Relaxed point defects in Ba4Sn3O10 (Cmce)

Each is one defect in a periodic cell, named by the atoms that it adds and removes. Nearby atoms may have rearranged, and its site needn't be the most stable one. Unless it was free, the lattice is the bulk crystal's, which may come from another functional.

One Sn vacancy (Ba24O60Sn17, charge -3, atomic moments summing to 0.8 μB), loosely relaxed in r2SCAN:
101
Lattice="-8.9747 -6.7122 0 8.9747 -6.7122 0 0 0 13.8413" pbc="T T T"
Sn 2.982 -6.713 -0.001
O -4.33 -8.209 0.515
O -1.612 -8.201 0.518
O 1.61 -8.203 0.519
O 4.328 -8.209 0.516
O -1.505 -1.68 0.478
O 1.502 -1.679 0.478
Ba -0.002 -10.417 1.352
Ba -2.97 -3.541 1.625
Ba 2.968 -3.54 1.626
Ba -6.148 -6.276 1.796
Ba 6.146 -6.275 1.796
Sn -0.001 -1.631 1.863
O -2.944 -6.302 2.019
Ba -0.001 -6.272 1.956
O 2.941 -6.302 2.02
Sn -2.972 -8.532 2.141
Sn 2.97 -8.532 2.141
O -0.002 -12.993 2.176
O -0.001 -3.687 2.179
O -2.985 -10.494 2.322
O 2.983 -10.494 2.322
O -1.472 -1.578 3.413
O 1.47 -1.577 3.413
O -4.477 -8.225 3.451
O -1.517 -8.22 3.499
O 1.515 -8.222 3.5
O 4.474 -8.225 3.452
O -0.003 -10.498 4.733
Sn -5.999 -8.491 4.732
Sn 5.996 -8.49 4.733
O -2.995 -3.761 4.659
O 2.993 -3.761 4.658
Sn -0.002 -8.534 4.776
Ba -0.002 -13.026 4.907
O -6.004 -6.271 4.901
Ba -3.007 -6.284 4.937
O -0.001 -6.258 4.891
Ba 3.004 -6.284 4.938
O 6.001 -6.272 4.901
Ba -0.001 -3.488 5.123
Ba -2.974 -10.254 5.334
Ba 2.972 -10.254 5.334
O -4.63 -8.192 6.381
O -1.373 -8.181 6.385
O 1.37 -8.182 6.385
O 4.627 -8.192 6.382
O -1.629 -1.492 6.372
O 1.627 -1.492 6.371
Sn -6.001 -6.712 6.919
Sn -0.001 -6.712 6.919
Sn 5.999 -6.712 6.919
O -1.63 -11.932 7.466
O 1.626 -11.932 7.466
O -4.629 -5.232 7.456
O -1.372 -5.242 7.453
O 1.371 -5.244 7.454
O 4.626 -5.233 7.457
Ba -2.975 -3.171 8.505
Ba 2.972 -3.17 8.505
Ba -0.001 -9.936 8.714
O -6.003 -7.153 8.938
O -0.002 -7.166 8.947
O 6.001 -7.153 8.938
Ba -3.007 -7.14 8.901
Ba 3.004 -7.141 8.902
Ba -0.001 -0.397 8.932
Sn -5.999 -4.935 9.105
Sn -0.001 -4.89 9.064
Sn 5.996 -4.934 9.105
O 0.001 -2.926 9.107
O -2.997 -9.664 9.179
O 2.992 -9.665 9.179
O -1.517 -5.202 10.339
O 1.515 -5.205 10.34
O -1.473 -11.846 10.425
O 1.47 -11.848 10.425
O -4.476 -5.198 10.385
O 4.475 -5.199 10.387
O -2.986 -2.93 11.517
O 2.983 -2.931 11.517
O 0 -9.737 11.658
Sn -2.972 -4.893 11.697
Sn 2.97 -4.893 11.698
O -0.002 -0.431 11.66
O -2.943 -7.123 11.819
O 2.942 -7.123 11.82
Ba -0.001 -7.153 11.882
Sn -0.002 -11.793 11.974
Ba -6.151 -7.15 12.044
Ba 6.148 -7.149 12.042
Ba -2.97 -9.884 12.212
Ba 2.967 -9.884 12.212
Ba -0.002 -3.005 12.485
O -4.331 -5.216 13.322
O -1.612 -5.222 13.32
O 1.61 -5.223 13.321
O 4.327 -5.216 13.323
O -1.504 -11.745 13.359
O 1.501 -11.745 13.36
Sn -2.984 -6.712 13.84

One interstitial O atom (Ba24O61Sn18, charge -2), relaxed in r2SCAN:
103
Lattice="-8.9747 -6.7122 0 8.9747 -6.7122 0 0 0 13.8413" pbc="T T T"
Sn -2.895 -6.776 0.193
O 1.76 -8.308 0.331
O -1.301 -7.969 0.316
O -1.32 -1.55 0.386
O 4.431 -8.14 0.55
O 1.386 -1.471 0.535
O -4.228 -8.316 0.669
Ba 0.077 -10.161 1.117
O -2.385 -10.488 1.229
Ba 2.761 -3.597 1.21
Ba -2.995 -3.509 1.502
Ba -0.059 -6.279 1.912
Ba -5.956 -6.239 1.874
O -0.066 -13.036 1.959
O 2.807 -6.372 1.968
Ba 5.917 -6.128 1.978
Sn 2.953 -8.517 2.115
O -2.929 -6.046 2.069
Sn -0.056 -1.773 2.122
O 3.136 -10.469 2.191
O 0.057 -3.744 2.162
Sn -3.321 -9.196 2.371
O 1.206 -8.502 3.18
O 4.695 -4.056 3.207
O -1.656 -1.546 3.337
O -4.668 -8.044 3.39
O -1.812 -8.586 3.572
O 4.252 -8.18 3.617
O 1.307 -1.58 3.591
O -3.095 -3.749 4.621
Sn -0.109 -8.542 4.69
Ba -3.046 -6.28 4.734
O -0.118 -6.325 4.734
Sn 5.903 -8.508 4.754
Sn -6.06 -8.427 4.775
Ba 3.084 -6.008 4.793
Ba -0.09 -12.964 4.92
O -6.101 -6.185 4.873
O 5.942 -6.363 4.954
O -0.047 -10.45 5.174
Ba 2.978 -10.188 5.291
O 2.729 -3.573 5.378
Ba -0.047 -3.489 5.356
Ba -3.046 -10.221 5.688
O 1.373 -8.092 6.24
O -4.638 -8.042 6.346
O -1.398 -8.104 6.383
O -1.647 -1.564 6.381
O 4.606 -8.262 6.5
O 1.532 -1.258 6.469
Sn -0.009 -6.656 6.8
Sn -5.991 -6.582 6.897
Sn 5.978 -6.81 6.973
O 1.322 -5.19 7.31
O -1.619 -12.057 7.36
O -4.596 -5.136 7.407
O 1.679 -11.805 7.538
O 4.607 -5.333 7.523
O -1.364 -5.207 7.451
Ba -0.046 -9.906 8.11
Ba 2.946 -3.177 8.133
O -2.958 -9.691 8.622
Ba -2.94 -3.192 8.58
Ba -2.963 -7.152 8.774
Ba 2.958 -7.196 8.762
Ba 0.092 -0.45 8.836
O -5.927 -7.097 8.911
O 0.079 -7.119 8.857
O 6.057 -7.115 9.039
Sn 0.062 -4.944 9.044
Sn -5.875 -4.87 9.092
Sn 6.058 -4.903 9.059
O -0.003 -2.967 9.126
O 3.185 -9.626 9.303
O -1.173 -11.654 10.064
O 1.805 -5.056 10.097
O -4.284 -5.255 10.279
O 1.762 -11.854 10.537
O -1.316 -5.2 10.49
O 4.828 -4.906 10.622
Sn 0.095 -11.664 11.61
Sn 3.082 -4.911 11.64
O -2.996 -3.035 11.612
O 3.144 -7.098 11.7
O 0.099 -0.47 11.689
Ba -5.878 -7.181 11.845
Sn -2.932 -5.026 11.76
O 0.122 -9.725 11.91
O -2.955 -7.179 11.898
Ba -0.02 -7.218 11.918
Ba 5.998 -7.224 11.89
O 2.916 -2.983 11.985
Ba 3.063 -9.928 12.228
Ba -0.005 -3.208 12.215
Ba -2.882 -9.914 12.571
O -1.34 -12.096 13.075
O 1.6 -5.351 13.178
O 1.416 -12.04 13.316
O -4.357 -5.349 13.343
O 4.338 -5.256 13.381
O -1.625 -5.161 13.368
Sn 3.016 -6.767 13.763
Sn 0.021 -0.056 13.757

One interstitial O atom (Ba24O61Sn18, charge -1, atomic moments summing to 0.9 μB), loosely relaxed in r2SCAN:
103
Lattice="-8.9747 -6.7122 0 8.9747 -6.7122 0 0 0 13.8413" pbc="T T T"
Sn -2.973 -6.702 0.117
O 1.658 -8.251 0.39
O -1.351 -1.549 0.433
O 4.365 -8.192 0.512
O 1.36 -1.508 0.503
O -4.328 -8.241 0.575
O -1.586 -8.098 0.615
Ba 0.087 -10.221 1.216
O -2.49 -10.536 1.301
Ba 2.851 -3.571 1.285
Ba -3.009 -3.53 1.566
Ba -5.998 -6.267 1.905
Ba -0.056 -6.29 1.945
O -0.037 -13.039 1.96
O 2.868 -6.355 1.98
Ba 5.936 -6.236 1.961
Sn 2.95 -8.522 2.114
O -2.995 -6.126 2.061
Sn -0.032 -1.801 2.119
O 3.03 -10.483 2.185
Sn -3.108 -8.83 2.185
O 0.042 -3.771 2.233
O 4.999 -3.915 2.981
O 1.292 -8.409 3.277
O -4.571 -8.045 3.39
O -1.582 -1.549 3.383
O 4.34 -8.23 3.542
O 1.401 -1.569 3.522
O -1.706 -8.513 3.578
O -3.043 -3.768 4.591
Sn -0.056 -8.537 4.746
Sn -5.994 -8.446 4.747
Sn 5.938 -8.528 4.757
Ba -3.015 -6.278 4.822
O -0.065 -6.31 4.792
Ba -0.055 -12.989 4.926
O 5.952 -6.359 4.924
O -6.068 -6.218 4.884
Ba 3.031 -6.19 4.882
O 0.03 -10.471 5.104
O 2.93 -3.669 5.113
Ba 2.974 -10.226 5.309
Ba 0.006 -3.503 5.314
Ba -3.029 -10.234 5.583
O 1.398 -8.1 6.302
O -4.613 -8.081 6.354
O -1.362 -8.139 6.41
O -1.633 -1.557 6.382
O 1.6 -1.376 6.429
O 4.611 -8.255 6.451
Sn 0.004 -6.659 6.844
Sn 5.985 -6.792 6.942
Sn -5.986 -6.628 6.905
O 1.34 -5.168 7.333
O -1.626 -12.022 7.363
O -4.607 -5.159 7.41
O -1.357 -5.201 7.446
O 1.658 -11.855 7.505
O 4.607 -5.319 7.479
Ba -0.038 -9.915 8.176
Ba 2.996 -3.185 8.191
Ba -2.955 -3.178 8.544
O -2.99 -9.674 8.711
Ba 2.976 -7.167 8.824
Ba -2.963 -7.148 8.806
O -5.954 -7.111 8.918
O 0.073 -7.106 8.884
Ba 0.074 -0.437 8.855
O 6.035 -7.125 8.995
Sn 0.047 -4.906 9.042
Sn 6.034 -4.906 9.04
Sn -5.911 -4.874 9.077
O -0.022 -2.938 9.164
O 3.135 -9.627 9.262
O -1.258 -11.705 10.132
O 1.717 -5.075 10.173
O -4.342 -5.237 10.297
O 1.676 -11.823 10.495
O -1.36 -5.206 10.454
O 4.732 -5.01 10.549
Sn 0.051 -11.64 11.642
O -2.965 -2.991 11.568
O 3.061 -7.119 11.73
Sn -2.941 -4.968 11.718
Sn 3.052 -4.91 11.657
O 0.065 -0.457 11.714
Ba -5.911 -7.163 11.838
O 0.019 -9.688 11.926
O -2.944 -7.157 11.896
Ba -0.019 -7.18 11.881
Ba 5.987 -7.195 11.857
O 2.972 -2.961 11.899
Ba 3.039 -9.905 12.222
Ba 0.004 -3.188 12.192
Ba -2.948 -9.928 12.509
O -1.368 -12.077 13.137
O 1.597 -5.299 13.218
O 1.38 -12.01 13.314
O -4.363 -5.26 13.3
O 4.333 -5.269 13.358
O -1.618 -5.199 13.354
Sn 2.98 -6.754 13.779
Sn 0 -0.063 13.767

One interstitial Ba atom (Ba25O60Sn18, charge +2), loosely relaxed in r2SCAN:
103
Lattice="-8.9747 -6.7122 0 8.9747 -6.7122 0 0 0 13.8413" pbc="T T T"
Sn 2.963 -6.72 0.041
O 1.239 -1.493 0.356
O -1.631 -8.236 0.513
O 4.295 -8.206 0.462
O -4.341 -8.253 0.554
O 1.561 -8.137 0.635
O -1.492 -1.354 0.559
Ba -2.89 -3.407 0.882
Ba -6.19 -6.469 1.46
Ba -0.031 -10.263 1.592
Ba 3.016 -3.595 1.562
O -0.109 -3.733 1.716
O 2.859 -10.527 1.817
O -2.893 -6.223 1.917
O -0.01 -13.055 2.017
Ba -0.043 -6.229 1.984
Ba 5.944 -6.232 1.972
O 3.098 -6.378 2.118
Sn -0.01 -1.818 2.131
Sn 3.022 -8.56 2.161
Sn -2.958 -8.458 2.195
O -3.003 -10.425 2.387
O 4.764 -8.786 3.23
O 1.706 -1.634 3.182
O -1.387 -8.19 3.458
O -4.358 -7.887 3.52
Ba -4.431 -4.792 3.459
O 1.789 -8.411 3.73
O -1.23 -1.767 3.704
O 3.222 -3.746 4.493
O -0.027 -10.497 4.699
Sn -5.907 -8.5 4.665
Sn 6.05 -8.565 4.781
Sn 0.079 -8.543 4.806
O 5.978 -6.386 4.801
Ba 0.073 -13 4.949
O -6.012 -6.251 4.94
O 0.092 -6.38 4.999
Ba 2.975 -6.212 5.021
O -2.892 -3.811 5.228
Ba -2.956 -10.331 5.307
Ba -2.758 -6.512 5.422
Ba -0.03 -3.512 5.725
Ba 2.863 -10.152 6.005
O 4.6 -8.166 6.319
O 1.674 -1.569 6.254
O -4.609 -8.256 6.401
O -1.276 -8.316 6.5
O -1.63 -1.432 6.464
O 1.384 -8.241 6.559
Sn -6.001 -6.815 6.93
Sn 5.952 -6.706 6.889
Sn 0.074 -6.801 7.049
O 1.567 -12.083 7.441
O -1.688 -11.925 7.439
O -1.346 -5.361 7.439
O 4.571 -5.24 7.361
O -4.624 -5.363 7.511
O 1.417 -5.321 7.558
Ba -2.995 -3.245 8.248
Ba 2.982 -3.21 8.491
Ba -0.112 -9.925 8.602
O 0.009 -2.981 8.692
O 2.932 -9.747 8.753
Ba 2.985 -7.207 8.942
O 5.9 -7.137 8.926
Ba -0.115 -0.454 8.884
O -6.029 -7.21 8.972
Ba -3.034 -7.193 9.005
Sn 5.887 -4.928 9.043
O -0.035 -7.122 9.095
Sn -6.058 -4.987 9.07
Sn -0.046 -4.907 9.107
O -3.114 -9.679 9.186
O -1.746 -4.914 10.178
O 1.353 -11.905 10.294
O 4.316 -5.213 10.287
O -1.639 -11.842 10.418
O -4.69 -5.072 10.506
O 1.253 -4.991 10.616
O 0.019 -9.661 11.554
Sn -0.081 -11.618 11.671
O -3.031 -7.166 11.731
Sn -3.07 -4.927 11.66
Sn 2.944 -4.927 11.728
O 3.053 -2.965 11.688
Ba -6.089 -7.189 11.753
O 2.88 -7.123 11.832
Ba 5.909 -7.15 11.844
O -0.156 -0.41 11.777
Ba 0.006 -7.189 11.928
O -3.105 -2.986 12.053
Ba -3.069 -9.908 12.234
Ba 2.914 -9.947 12.484
Ba 0.049 -3.239 12.481
O -1.634 -5.319 13.176
O 1.303 -11.993 13.264
O -1.413 -11.861 13.343
O -4.412 -5.366 13.304
O 4.357 -5.277 13.324
O 1.647 -5.214 13.436
Sn -2.989 -6.791 13.772
Sn 8.841 -6.696 13.796

One interstitial Sn atom (Ba24O60Sn19, charge +4), loosely relaxed in r2SCAN:
103
Lattice="-8.9747 -6.7122 0 8.9747 -6.7122 0 0 0 13.8413" pbc="T T T"
Sn -2.985 -6.775 0.014
Sn 3.06 -6.719 0.057
O -1.334 -1.518 0.404
O -4.294 -8.283 0.528
O 1.352 -1.412 0.454
O -1.598 -8.261 0.563
O 4.303 -8.231 0.662
O 1.671 -8.028 0.763
Ba 2.827 -3.36 0.873
Ba -2.879 -3.641 1.485
Ba 0.041 -10.321 1.586
Ba 6.115 -6.486 1.717
Ba -5.989 -6.329 1.908
O 0.002 -13.041 1.98
Ba -0.017 -6.25 2.036
Sn -2.943 -8.568 2.145
O -3.08 -6.435 2.1
Sn -0.018 -1.795 2.103
O -3.017 -10.614 2.154
Sn 2.983 -8.702 2.228
O -0.151 -3.749 2.167
O 3.382 -5.662 2.288
O 2.779 -10.62 2.362
O -4.502 -8.957 3.446
O 1.509 -1.657 3.405
O -1.569 -1.428 3.384
O -1.537 -8.367 3.536
O 4.476 -8.287 3.466
O 1.553 -8.139 3.52
Sn 4.485 -4.424 3.46
O -2.783 -3.905 4.548
O 5.591 -5.663 4.63
O 0.149 -10.461 4.742
Sn 5.985 -8.7 4.686
Sn -6.038 -8.571 4.773
Sn 0.012 -8.508 4.813
O -5.902 -6.437 4.819
O 3.02 -3.903 4.773
Ba 0.013 -12.964 4.879
O -0.005 -6.33 4.938
Ba -2.986 -6.323 5.013
Ba 2.857 -6.491 5.194
Ba -0.043 -3.608 5.334
Ba 2.878 -10.352 5.432
Ba -2.824 -10.073 6.044
O -1.672 -1.316 6.146
O 4.672 -8.23 6.259
O -4.678 -8.281 6.382
O 1.601 -1.55 6.364
O 1.333 -8.232 6.509
O -1.351 -8.126 6.47
Sn -5.988 -6.773 6.906
Sn 5.917 -6.717 6.857
Sn -0.014 -6.698 6.994
O -1.64 -12.041 7.381
O 1.654 -11.97 7.379
O -4.6 -5.296 7.395
O 4.56 -5.314 7.458
O -1.37 -5.189 7.479
O 1.357 -5.214 7.454
Ba 2.951 -3.212 8.47
Ba 0.057 -9.861 8.602
Ba -3.027 -3.19 8.601
O -2.962 -9.716 8.824
O -5.99 -7.161 8.932
O 5.963 -7.166 8.898
Ba 0.009 -0.405 8.856
Ba 2.957 -7.153 8.968
Ba -2.97 -7.145 8.961
O -0.007 -7.094 9.014
Sn -5.955 -4.938 9.02
O 3.082 -9.676 9.099
Sn 5.979 -4.967 9.052
Sn -0.014 -4.878 9.094
O 0.011 -2.909 9.196
O 1.496 -11.818 10.316
O -1.498 -11.845 10.353
O -4.482 -5.195 10.377
O -1.485 -5.107 10.448
O 1.51 -5.13 10.397
O 4.495 -5.069 10.383
O -0.008 -9.621 11.56
Sn 0.018 -11.589 11.664
Sn 3.001 -4.967 11.703
Sn -3.015 -4.938 11.738
O -3.076 -2.964 11.66
O 0.014 -0.382 11.746
O -2.977 -7.16 11.828
Ba 6.023 -7.154 11.788
Ba -5.999 -7.144 11.799
O 3.016 -7.166 11.857
Ba -0.004 -7.117 11.901
O 2.965 -3.005 11.934
Ba 3.031 -9.905 12.158
Ba -0.057 -3.149 12.158
Ba -2.948 -9.923 12.285
O -1.356 -11.927 13.301
O 1.37 -11.901 13.282
O 4.417 -5.314 13.303
O -4.371 -5.296 13.36
O -1.653 -5.26 13.382
O 1.644 -5.328 13.373
Sn 0.015 -13.41 13.766

One interstitial Sn atom (Ba24O60Sn19, charge +2), loosely relaxed in r2SCAN:
103
Lattice="-8.9747 -6.7122 0 8.9747 -6.7122 0 0 0 13.8413" pbc="T T T"
Sn -0.015 -13.389 0.034
Sn 3.01 -6.674 0.033
Sn -2.991 -6.715 0.074
O 4.348 -8.195 0.54
O 1.616 -8.134 0.487
O -1.352 -1.487 0.543
O 1.381 -1.423 0.488
O -4.373 -8.156 0.675
O -1.61 -8.158 0.671
Ba -2.99 -3.581 1.579
Ba 0.127 -10.242 1.728
Ba 2.869 -3.53 1.725
O -2.989 -10.519 1.96
Ba -5.976 -6.285 2.034
Ba -0.004 -6.286 2.032
O -0.014 -13.003 2.064
Sn 2.981 -8.509 2.14
Ba 5.987 -6.464 2.134
O -2.989 -6.299 2.138
O 3.011 -6.287 2.062
Sn 0.015 -1.799 2.142
O 2.875 -10.477 2.191
Sn -2.989 -8.47 2.249
O 0.121 -3.767 2.194
O 1.462 -8.254 3.443
O 1.537 -1.546 3.443
O 4.475 -8.335 3.464
O -1.479 -1.627 3.467
O -4.448 -8.454 3.58
O -1.525 -8.454 3.574
O -2.994 -3.895 4.49
O 0.124 -10.492 4.816
Sn 5.984 -8.673 4.764
Sn -6.009 -8.522 4.843
Sn 0.031 -8.522 4.841
O 2.876 -3.779 4.821
O 5.984 -6.406 4.861
O -5.974 -6.316 4.9
Ba -2.989 -6.314 4.948
O -0.008 -6.315 4.899
Ba -0.036 -13.018 4.992
Ba 3.03 -6.305 4.99
Ba 2.966 -10.284 5.335
Ba 0.027 -3.573 5.334
Ba -2.991 -10.213 5.653
O 4.632 -8.361 6.378
O 1.404 -8.151 6.443
O -1.64 -1.649 6.378
O 1.59 -1.44 6.444
O -4.652 -8.161 6.462
O -1.328 -8.164 6.458
Sn 5.983 -6.873 6.858
Sn -6.016 -6.663 6.943
Sn 0.033 -6.663 6.941
O -1.597 -12.122 7.348
O 4.59 -5.409 7.346
O -4.627 -5.178 7.441
O -1.357 -5.179 7.437
O 1.632 -11.883 7.477
O 1.357 -5.17 7.477
Ba 0.047 -9.879 8.397
Ba 2.946 -3.169 8.395
O -2.99 -9.794 8.497
Ba -2.991 -6.951 8.625
Ba -2.991 -3.156 8.582
O 5.982 -7.192 8.934
Ba 2.961 -7.133 8.919
Sn 5.983 -5.047 8.904
Ba 0.031 -0.422 8.921
O -5.975 -7.082 8.97
O -0.01 -7.083 8.967
Sn -5.989 -4.873 9.117
Sn 0.004 -4.874 9.116
O 2.991 -9.62 9.258
O -0.008 -2.91 9.259
O -1.538 -11.772 10.301
O 4.527 -5.056 10.297
O 1.486 -11.839 10.444
O -1.515 -5.158 10.405
O -4.472 -5.149 10.408
O 1.505 -5.128 10.442
Ba -2.994 -9.288 10.944
O -0.197 -9.568 11.461
O 3.186 -2.855 11.461
Sn -0.074 -11.526 11.68
Sn 3.065 -4.813 11.678
O -2.984 -2.922 11.684
Ba 5.984 -7.138 11.835
O 3.086 -7.016 11.846
Sn -2.99 -4.887 11.757
O -0.094 -0.304 11.847
Ba -6.027 -7.075 11.94
Ba 0.045 -7.077 11.939
O -2.995 -7.008 11.885
Ba 3.033 -9.859 12.316
Ba -0.041 -3.146 12.314
O 1.221 -11.798 13.339
O 1.771 -5.086 13.338
O -1.47 -11.958 13.424
O -4.362 -5.214 13.405
O -1.618 -5.218 13.404
O 4.462 -5.242 13.42
Sn -2.988 -10.519 13.741

One interstitial Sn atom (Ba24O60Sn19, charge +3, atomic moments summing to 0.8 μB), loosely relaxed in r2SCAN:
103
Lattice="-8.9747 -6.7122 0 8.9747 -6.7122 0 0 0 13.8413" pbc="T T T"
Sn -0.027 -13.326 0.045
Sn 3.02 -6.614 0.044
Sn -2.99 -10.412 0.07
O 1.62 -8.079 0.488
O 4.36 -8.132 0.531
O -1.367 -1.419 0.532
O 1.373 -1.367 0.488
O -4.297 -8.44 0.59
O -1.688 -8.444 0.585
Ba -2.99 -3.598 1.51
Ba 0.177 -10.252 1.779
Ba 2.817 -3.539 1.777
O -2.989 -6.42 2.03
Ba -5.964 -6.285 2.014
Ba -0.016 -6.285 2.013
O -0.024 -12.964 2.068
O -2.99 -10.541 2.07
O 2.911 -10.466 2.101
Sn 2.991 -8.489 2.125
O 3.018 -6.251 2.066
O 0.081 -3.752 2.101
Sn 0.003 -1.775 2.125
Ba 5.984 -6.472 2.156
Sn -2.99 -8.495 2.327
O 1.477 -8.248 3.435
O 1.521 -1.537 3.434
O 4.472 -8.34 3.457
O -1.477 -1.629 3.458
O -4.491 -8.388 3.569
O -1.483 -8.388 3.562
O -2.991 -3.914 4.44
Sn 5.984 -8.696 4.745
O 0.14 -10.475 4.784
O 2.858 -3.763 4.787
Sn -6.034 -8.505 4.854
Sn 0.055 -8.506 4.852
O 5.983 -6.417 4.857
O -5.981 -6.307 4.908
O -0.001 -6.308 4.907
Ba -0.041 -13.01 4.993
Ba -2.989 -6.299 5.011
Ba 3.034 -6.299 4.992
Ba 2.964 -10.28 5.341
Ba 0.029 -3.569 5.341
Ba -2.992 -10.213 5.701
O 4.635 -8.382 6.365
O -1.643 -1.67 6.365
O -4.662 -8.167 6.462
O -1.319 -8.169 6.46
O 1.414 -8.136 6.456
O 1.579 -1.424 6.457
Sn 5.984 -6.892 6.845
Sn -6.013 -6.653 6.954
Sn 0.031 -6.653 6.953
O -1.601 -12.124 7.334
O 4.594 -5.412 7.333
O -1.373 -5.184 7.45
O 1.648 -11.855 7.478
O -4.609 -5.184 7.452
O 1.343 -5.142 7.478
Ba 0.046 -9.864 8.41
Ba 2.947 -3.153 8.41
O -2.991 -9.787 8.528
Ba -2.991 -3.164 8.559
Ba -2.991 -6.966 8.696
O 5.983 -7.204 8.921
Ba 2.965 -7.124 8.905
Sn 5.983 -5.066 8.892
Ba 0.027 -0.413 8.905
O -5.978 -7.066 8.977
O -0.006 -7.067 8.975
Sn -5.98 -4.854 9.12
Sn -0.003 -4.855 9.119
O 3.025 -9.605 9.292
O -0.036 -2.894 9.294
O -1.538 -11.783 10.292
O 4.529 -5.069 10.29
O 1.486 -11.837 10.433
O -4.47 -5.136 10.427
O -1.515 -5.142 10.423
O 1.507 -5.126 10.432
Ba -2.991 -9.446 11.011
O -0.207 -9.549 11.409
O 3.2 -2.836 11.411
Sn -0.069 -11.495 11.659
Sn 3.061 -4.783 11.659
O -2.993 -7.093 11.809
Sn -2.99 -4.941 11.775
Ba -6.07 -7.076 11.882
Ba 0.088 -7.077 11.882
Ba 5.984 -7.136 11.864
O 3.132 -6.962 11.873
O -2.986 -2.975 11.887
O -0.138 -0.249 11.874
Ba 3.062 -9.85 12.345
Ba -0.067 -3.137 12.344
O 1.206 -11.755 13.332
O 1.786 -5.043 13.331
O -1.496 -11.798 13.413
O -4.372 -5.366 13.407
O -1.607 -5.37 13.405
O 4.49 -5.087 13.411
Sn -2.991 -6.862 13.838

O in place of one Ba atom (Ba23O61Sn18, charge -2), loosely relaxed in r2SCAN:
102
Lattice="-8.9747 -6.7122 0 8.9747 -6.7122 0 0 0 13.8413" pbc="T T T"
Sn -2.997 -6.711 0.011
Sn 3.048 -6.697 0.034
O -1.343 -1.538 0.435
O -4.129 -8.355 0.501
O 1.724 -8.198 0.498
O 1.38 -1.509 0.484
O 4.41 -8.18 0.565
O -1.267 -8.872 1.15
Ba -2.974 -3.556 1.606
Ba 2.959 -3.568 1.634
Ba 0.027 -6.448 1.911
Ba -6.125 -6.196 1.929
O -0.016 -13.116 2.014
O -2.782 -6.458 2.015
O 2.947 -6.28 2.048
Ba 6.042 -6.231 1.972
Sn -0.017 -1.845 2.089
Sn 2.959 -8.578 2.155
O 0.014 -3.824 2.215
Sn -3.016 -8.673 2.287
O 3.32 -10.5 2.359
O -3.47 -10.567 2.612
O -4.657 -8.063 3.331
O -1.559 -1.596 3.382
O 1.518 -8.299 3.549
O 4.45 -8.149 3.486
O 1.391 -1.571 3.512
O -1.772 -8.444 3.856
Sn -6.015 -8.491 4.747
O -2.987 -3.784 4.65
O 2.928 -3.749 4.708
Sn -0.021 -8.539 4.83
Sn 5.964 -8.53 4.753
Ba -0.018 -12.978 4.9
O -6.064 -6.261 4.914
O -0.058 -6.317 4.871
Ba 3.013 -6.279 4.916
O 6.021 -6.302 4.914
Ba -3.018 -6.28 4.971
O 0.104 -10.457 5.204
Ba 0.012 -3.535 5.276
Ba 2.966 -10.239 5.379
Ba -3.018 -10.272 5.484
O -4.622 -8.185 6.344
O 4.638 -8.226 6.417
O 1.409 -8.083 6.437
O -1.61 -1.514 6.366
O 1.621 -1.484 6.42
O -1.34 -8.146 6.554
Sn -5.991 -6.717 6.924
Sn 6.006 -6.75 6.925
Sn 0.012 -6.644 6.923
O -1.637 -11.95 7.424
O -4.606 -5.238 7.417
O 1.347 -5.126 7.409
O 1.643 -11.952 7.484
O 4.616 -5.276 7.46
O -1.362 -5.167 7.467
Ba 0.032 -9.894 8.317
Ba -2.996 -3.17 8.519
Ba 3.018 -3.166 8.509
O -5.928 -7.166 8.934
O 6.031 -7.158 8.946
Ba -2.955 -7.133 8.89
Ba 2.992 -7.133 8.868
Ba 0.019 -0.409 8.904
O 0.057 -7.053 8.957
O -3.062 -9.655 9.069
O 3.031 -9.645 9.082
Sn -5.956 -4.9 9.062
Sn 0.025 -4.851 9.079
Sn 6.009 -4.911 9.061
O -0.004 -2.893 9.25
O -1.41 -11.833 10.299
O -4.435 -5.173 10.333
O 1.606 -5.104 10.315
O 1.564 -11.957 10.387
O 4.568 -5.22 10.417
O -1.443 -5.147 10.429
O 0.163 -9.641 11.445
O -3.065 -2.938 11.573
O 3.127 -2.933 11.575
Sn 0.048 -11.597 11.672
Sn -2.994 -4.9 11.707
Sn 3.051 -4.896 11.707
Ba -5.972 -7.144 11.847
O -3.019 -7.084 11.804
Ba 0.108 -7.132 11.78
O 3.03 -7.111 11.832
O 0.015 -0.448 11.786
Ba 6.016 -7.153 11.879
Ba -2.896 -9.879 12.33
Ba 0.004 -3.16 12.307
Ba 2.934 -9.875 12.391
O -1.377 -11.989 13.198
O 1.416 -12.015 13.254
O 1.673 -5.205 13.298
O -1.686 -5.148 13.34
O -4.4 -5.267 13.369
O 4.404 -5.21 13.356
Sn -0.004 -13.395 13.829
O -1.354 -8.024 13.798
